Relaxed crystal structures

LaRhSbO6 (P312), relaxed in r2SCAN:
{"group": "P312", "cell": {"a": 5.247, "c": 5.215}, "sites": [["La", "1a", 0, 0, 0], ["Rh", "1d", "1/3", "2/3", 0.5], ["Sb", "1f", "2/3", "1/3", 0.5], ["O", "6l", -0.0002, 0.3676, 0.2896]]}

TlNiAsO4 (R-3), relaxed in r2SCAN:
{"group": "R-3", "cell": {"a": 4.973, "c": 30.238}, "sites": [["Tl", "6c", 0, 0, 0.2115], ["Ni", "6c", 0, 0, 0.3345], ["As", "6c", 0, 0, 0.0572], ["O", "6c", 0, 0, 0.1126], ["O", "18f", 0.0035, 0.3424, 0.6273]]}
